Relaxed structures: I41/a BaWO4(001) on Pnma CaSnO3(010)

1 cell of BaWO4(001) on 1 of CaSnO3(010), with [010] along [001]; the film is strained by +1.3% and −1.8% in the plane and −0.6% along its normal. The learned potential PET-MAD placed the film on the substrate, for up to three pairs of terminations. DFT then relaxed up to 6 Å on each side of the interface, with the rest of the substrate held and the rest of the film rigid, and the same atoms of each slab alone.

The interface (6 Ba, 10 Ca, 54 O, 10 Sn and 6 W atoms), relaxed in r2SCAN+rVV10:
86
Lattice="5.5101 0 0 0 5.6828 0 0 0 50.4" pbc="T T F"
O 3.226 2.615 6.61
O 5.038 5.455 6.611
Ca 2.883 0.353 6.799
Ca 5.385 3.196 6.8
O 1.038 1.751 8.175
O 1.718 4.591 8.176
Sn 0.018 0.011 8.568
Sn 2.738 2.852 8.567
O 3.804 1.102 8.988
O 4.463 3.944 8.988
O 0.571 0.222 10.542
O 2.184 3.063 10.542
Ca 5.439 2.531 10.555
Ca 2.826 5.372 10.556
O 3.842 1.141 12.085
O 4.423 3.982 12.085
Sn 0 0 12.51
Sn 2.755 2.841 12.51
O 1.087 1.7 12.935
O 1.668 4.542 12.935
Ca 2.678 0.306 14.481
O 3.325 2.624 14.481
Ca 0.077 3.147 14.481
O 4.94 5.465 14.481
O 1.087 1.7 16.027
O 1.668 4.542 16.027
Sn 0 0 16.453
Sn 2.755 2.841 16.453
O 3.842 1.141 16.878
O 4.423 3.982 16.878
O 0.57 0.218 18.424
Ca 5.433 2.535 18.424
O 2.185 3.059 18.424
Ca 2.832 5.377 18.424
O 3.851 1.148 19.952
O 4.413 3.991 19.951
Sn 2.761 2.839 20.386
Sn 5.503 5.678 20.389
O 1.101 1.685 20.831
O 1.658 4.53 20.819
O 3.371 2.616 22.348
Ca 2.639 0.305 22.367
Ca 0.117 3.131 22.394
O 4.899 5.467 22.359
O 1.596 4.468 23.815
O 1.191 1.625 23.878
Sn 5.476 0.014 24.304
Sn 2.802 2.894 24.284
O 4.486 3.964 24.823
O 3.884 1.201 24.861
O 0.828 0.181 26.328
O 2.213 3.269 26.408
Ba 4.737 2.24 27.109
W 1.838 4.775 27.321
O 3.276 5.588 27.974
O 0.749 4.183 28.576
O 0.673 1.379 29.327
O 3.167 2.906 29.375
W 1.85 2.216 30.369
Ba 4.564 5.069 30.375
O 2.615 0.957 31.375
O 1.025 3.45 31.375
O 3.778 3.45 32.449
O 5.368 0.954 32.451
W 4.572 2.202 33.452
Ba 1.819 5.043 33.477
O 3.345 1.405 34.474
O 0.288 3 34.473
O 0.291 0.158 35.593
O 3.347 4.245 35.595
Ba 1.818 2.202 36.591
W 4.574 5.044 36.615
O 3.78 0.608 37.618
O 5.37 3.798 37.618
O 1.023 0.608 38.692
O 2.613 3.795 38.694
Ba 4.574 2.203 39.712
W 1.817 5.043 39.691
O 3.068 0.137 40.698
O 0.566 4.27 40.7
O 0.517 1.379 41.829
O 3.118 3.027 41.83
W 1.816 2.203 42.766
Ba 4.572 5.046 42.851
O 2.604 0.987 43.775
O 1.027 3.42 43.774

The strained slab of I41/a BaWO4(001) alone (6 Ba, 24 O and 6 W atoms), relaxed in r2SCAN+rVV10:
36
Lattice="5.5101 0 0 0 5.6828 0 0 0 30.72" pbc="T T F"
O 1.027 0.582 6.636
O 2.602 3.848 6.635
Ba 4.566 2.211 7.551
W 1.812 5.054 7.653
O 3.106 0.201 8.597
O 0.515 4.223 8.59
O 0.563 1.432 9.689
O 3.06 2.992 9.686
W 1.813 2.212 10.699
Ba 4.568 5.052 10.694
O 2.61 0.966 11.7
O 1.02 3.459 11.7
O 5.362 0.963 12.776
O 3.773 3.459 12.774
W 4.567 2.211 13.776
Ba 1.813 5.052 13.802
O 3.34 1.414 14.799
O 0.283 3.009 14.798
O 0.285 0.167 15.917
O 3.341 4.255 15.92
Ba 1.812 2.211 16.916
W 4.569 5.053 16.94
O 3.775 0.618 17.943
O 5.365 3.808 17.943
O 1.018 0.617 19.017
O 2.607 3.804 19.019
Ba 4.569 2.212 20.037
W 1.812 5.052 20.015
O 3.063 0.146 21.023
O 0.56 4.279 21.024
O 0.511 1.388 22.154
O 3.112 3.037 22.154
W 1.811 2.212 23.091
Ba 4.567 5.056 23.176
O 2.599 0.996 24.099
O 1.022 3.429 24.099

The interface (6 Ba, 10 Ca, 54 O, 10 Sn and 6 W atoms), relaxed in r2SCAN+rVV10:
86
Lattice="5.5101 0 0 0 5.6828 0 0 0 50.4" pbc="T T F"
O 3.768 1.106 6.622
O 4.495 3.949 6.621
Sn 5.419 0.029 7.033
Sn 2.847 2.871 7.032
O 1.173 1.613 7.37
O 1.582 4.454 7.371
Ca 2.654 0.288 8.903
Ca 0.101 3.129 8.904
O 3.332 2.624 8.986
O 4.933 5.465 8.987
O 1.091 1.69 10.49
O 1.663 4.531 10.491
Sn 2.755 2.835 10.944
Sn 0 5.676 10.945
O 3.842 1.141 11.368
O 4.423 3.982 11.368
O 0.57 0.218 12.914
Ca 5.433 2.535 12.914
O 2.185 3.059 12.914
Ca 2.832 5.377 12.914
O 3.842 1.141 14.46
O 4.423 3.982 14.46
Sn 0 0 14.885
Sn 2.755 2.841 14.885
O 1.087 1.7 15.311
O 1.668 4.542 15.311
Ca 2.678 0.306 16.857
O 3.325 2.624 16.857
Ca 0.077 3.147 16.857
O 4.94 5.465 16.857
O 1.087 1.7 18.402
O 1.668 4.542 18.402
Sn 0 0 18.828
Sn 2.755 2.841 18.828
O 3.842 1.141 19.253
O 4.423 3.982 19.253
O 0.562 0.227 20.794
Ca 5.442 2.543 20.788
O 2.196 3.055 20.796
Ca 2.816 5.37 20.774
O 3.816 1.112 22.324
O 4.438 3.984 22.368
Sn 5.506 0.03 22.777
Sn 2.758 2.84 22.772
O 1.661 4.555 23.123
O 1.066 1.72 23.163
Ca 2.803 0.275 24.513
Ca 0.026 3.243 24.57
O 3.257 2.597 24.716
O 4.97 5.514 24.79
O 1.545 4.824 26.157
O 0.213 1.973 26.41
W 0.32 0.245 26.928
Ba 2.937 2.856 27.257
O 4.312 5.222 27.578
O 1.304 0.626 28.368
O 4.412 2.09 29.397
O 1.437 3.557 29.351
Ba 3.003 5.622 30.291
W 0.227 2.765 30.383
O 1.052 1.533 31.372
O 4.972 4.026 31.372
O 3.805 1.53 32.448
O 2.215 4.026 32.446
W 3.009 2.778 33.448
Ba 0.256 5.619 33.474
O 1.782 1.981 34.471
O 4.235 3.576 34.47
O 4.238 0.734 35.59
O 1.783 4.822 35.592
Ba 0.255 2.778 36.588
W 3.011 5.62 36.612
O 2.217 1.185 37.615
O 3.807 4.374 37.615
O 4.97 1.184 38.689
O 1.05 4.371 38.691
Ba 3.011 2.779 39.709
W 0.254 5.619 39.688
O 1.505 0.713 40.695
O 4.513 4.846 40.697
O 4.464 1.955 41.826
O 1.555 3.603 41.826
W 0.253 2.779 42.763
Ba 3.009 5.623 42.848
O 1.041 1.563 43.772
O 4.974 3.996 43.771
